Relaxed structures from a DFT study of AlN (P63mc); wurtzite structure, in biaxial tension in (0001)

They can include metastable forms, forms that only their symmetry keeps from distorting, and reference structures, such as a clean host or a free molecule. Many lattices were held, and may come from another functional.

The crystal (AlN), relaxed in r2SCAN with its biaxial tensile strain held at 0.8% and its other strains free:
{"group": "P6_3mc", "cell": {"a": 3.13, "c": 4.953}, "sites": [["Al", "2b", "1/3", "2/3", 0.9966], ["N", "2b", "1/3", "2/3", 0.3804]]}

The crystal (AlN), relaxed in r2SCAN with its biaxial tensile strain held at 2% and its other strains free:
{"group": "P6_3mc", "cell": {"a": 3.167, "c": 4.918}, "sites": [["Al", "2b", "1/3", "2/3", 0.995], ["N", "2b", "1/3", "2/3", 0.382]]}

The crystal (AlN), relaxed in r2SCAN with its biaxial tensile strain held at 4% and its other strains free:
{"group": "P6_3mc", "cell": {"a": 3.229, "c": 4.855}, "sites": [["Al", "2b", "1/3", "2/3", 0.9921], ["N", "2b", "1/3", "2/3", 0.3849]]}

The crystal (AlN), relaxed in r2SCAN with its biaxial tensile strain held at 6% and its other strains free:
{"group": "P6_3mc", "cell": {"a": 3.291, "c": 4.772}, "sites": [["Al", "2b", "1/3", "2/3", 0.9886], ["N", "2b", "1/3", "2/3", 0.3884]]}

The crystal (AlN), relaxed in r2SCAN with its biaxial tensile strain held at 8% and its other strains free:
{"group": "P6_3mc", "cell": {"a": 3.353, "c": 4.062}, "sites": [["Al", "2b", "1/3", "2/3", 0.9384], ["N", "2b", "1/3", "2/3", 0.4386]]}

The crystal (AlN), relaxed in r2SCAN with its biaxial tensile strain held at 5% and its other strains free:
{"group": "P6_3mc", "cell": {"a": 3.26, "c": 4.812}, "sites": [["Al", "2b", "1/3", "2/3", 0.9903], ["N", "2b", "1/3", "2/3", 0.3867]]}

The crystal (AlN), relaxed in r2SCAN with its biaxial tensile strain held at 7% and its other strains free:
{"group": "P6_3mc", "cell": {"a": 3.322, "c": 4.706}, "sites": [["Al", "2b", "1/3", "2/3", 0.9856], ["N", "2b", "1/3", "2/3", 0.3914]]}

The crystal (AlN), relaxed in r2SCAN with its biaxial tensile strain held at 7.75% and its other strains free:
{"group": "P6_3mc", "cell": {"a": 3.345, "c": 4.632}, "sites": [["Al", "2b", "1/3", "2/3", 0.9821], ["N", "2b", "1/3", "2/3", 0.3949]]}

The crystal (AlN), relaxed in r2SCAN with its biaxial tensile strain held at 7.5% and its other strains free:
{"group": "P6_3mc", "cell": {"a": 3.338, "c": 4.653}, "sites": [["Al", "2b", "1/3", "2/3", 0.983], ["N", "2b", "1/3", "2/3", 0.394]]}

The crystal (AlN), relaxed in PBEsol with its biaxial tensile strain held at 0.8% and its other strains free:
{"group": "P6_3mc", "cell": {"a": 3.139, "c": 4.96}, "sites": [["Al", "2b", "1/3", "2/3", 0.9963], ["N", "2b", "1/3", "2/3", 0.3807]]}

The crystal (AlN), relaxed in PBEsol with its biaxial tensile strain held at 2% and its other strains free:
{"group": "P6_3mc", "cell": {"a": 3.177, "c": 4.921}, "sites": [["Al", "2b", "1/3", "2/3", 0.9944], ["N", "2b", "1/3", "2/3", 0.3826]]}

The crystal (AlN), relaxed in PBEsol with its biaxial tensile strain held at 4% and its other strains free:
{"group": "P6_3mc", "cell": {"a": 3.239, "c": 4.848}, "sites": [["Al", "2b", "1/3", "2/3", 0.9911], ["N", "2b", "1/3", "2/3", 0.3859]]}

The crystal (AlN), relaxed in PBEsol with its biaxial tensile strain held at 6% and its other strains free:
{"group": "P6_3mc", "cell": {"a": 3.301, "c": 4.739}, "sites": [["Al", "2b", "1/3", "2/3", 0.9861], ["N", "2b", "1/3", "2/3", 0.3909]]}

The crystal (AlN), relaxed in PBEsol with its biaxial tensile strain held at 8% and its other strains free:
{"group": "P6_3/mmc", "cell": {"a": 3.363, "c": 4.077}, "sites": [["Al", "2d", "1/3", "2/3", 0.75], ["N", "2c", "1/3", "2/3", 0.25]]}

The crystal (AlN), relaxed in PBEsol with its biaxial tensile strain held at 5% and its other strains free:
{"group": "P6_3mc", "cell": {"a": 3.27, "c": 4.796}, "sites": [["Al", "2b", "1/3", "2/3", 0.9887], ["N", "2b", "1/3", "2/3", 0.3883]]}

The crystal (AlN), relaxed in PBEsol with its biaxial tensile strain held at 7.25% and its other strains free:
{"group": "P6_3mc", "cell": {"a": 3.34, "c": 4.566}, "sites": [["Al", "2b", "1/3", "2/3", 0.9774], ["N", "2b", "1/3", "2/3", 0.3996]]}

The crystal (AlN), relaxed in PBEsol with its biaxial tensile strain held at 7% and its other strains free:
{"group": "P6_3mc", "cell": {"a": 3.332, "c": 4.638}, "sites": [["Al", "2b", "1/3", "2/3", 0.9812], ["N", "2b", "1/3", "2/3", 0.3958]]}

The crystal (AlN), relaxed in PBEsol with its biaxial tensile strain held at 6.5% and its other strains free:
{"group": "P6_3mc", "cell": {"a": 3.317, "c": 4.693}, "sites": [["Al", "2b", "1/3", "2/3", 0.9839], ["N", "2b", "1/3", "2/3", 0.3931]]}

The crystal (AlN), relaxed in RPBE with the lattice free:
{"group": "P6_3mc", "cell": {"a": 3.146, "c": 5.045}, "sites": [["Al", "2b", "1/3", "2/3", 0.9978], ["N", "2b", "1/3", "2/3", 0.3792]]}

The crystal (AlN), relaxed in RPBE with its biaxial tensile strain held at 0.8% and its other strains free:
{"group": "P6_3mc", "cell": {"a": 3.171, "c": 5.023}, "sites": [["Al", "2b", "1/3", "2/3", 0.9967], ["N", "2b", "1/3", "2/3", 0.3803]]}

The crystal (AlN), relaxed in RPBE with its biaxial tensile strain held at 2% and its other strains free:
{"group": "P6_3mc", "cell": {"a": 3.209, "c": 4.989}, "sites": [["Al", "2b", "1/3", "2/3", 0.9952], ["N", "2b", "1/3", "2/3", 0.3818]]}

The crystal (AlN), relaxed in RPBE with its biaxial tensile strain held at 4% and its other strains free:
{"group": "P6_3mc", "cell": {"a": 3.272, "c": 4.927}, "sites": [["Al", "2b", "1/3", "2/3", 0.9925], ["N", "2b", "1/3", "2/3", 0.3845]]}

The crystal (AlN), relaxed in RPBE with its biaxial tensile strain held at 6% and its other strains free:
{"group": "P6_3mc", "cell": {"a": 3.334, "c": 4.85}, "sites": [["Al", "2b", "1/3", "2/3", 0.9893], ["N", "2b", "1/3", "2/3", 0.3877]]}

The crystal (AlN), relaxed in RPBE with its biaxial tensile strain held at 10% and its other strains free:
{"group": "P6_3/mmc", "cell": {"a": 3.46, "c": 4.071}, "sites": [["Al", "2d", "1/3", "2/3", 0.75], ["N", "2c", "1/3", "2/3", 0.25]]}

The crystal (AlN), relaxed in RPBE with its biaxial tensile strain held at 8.5% and its other strains free:
{"group": "P6_3mc", "cell": {"a": 3.413, "c": 4.642}, "sites": [["Al", "2b", "1/3", "2/3", 0.9797], ["N", "2b", "1/3", "2/3", 0.3973]]}

The crystal (AlN), relaxed in RPBE with its biaxial tensile strain held at 8% and its other strains free:
{"group": "P6_3mc", "cell": {"a": 3.397, "c": 4.716}, "sites": [["Al", "2b", "1/3", "2/3", 0.9833], ["N", "2b", "1/3", "2/3", 0.3937]]}
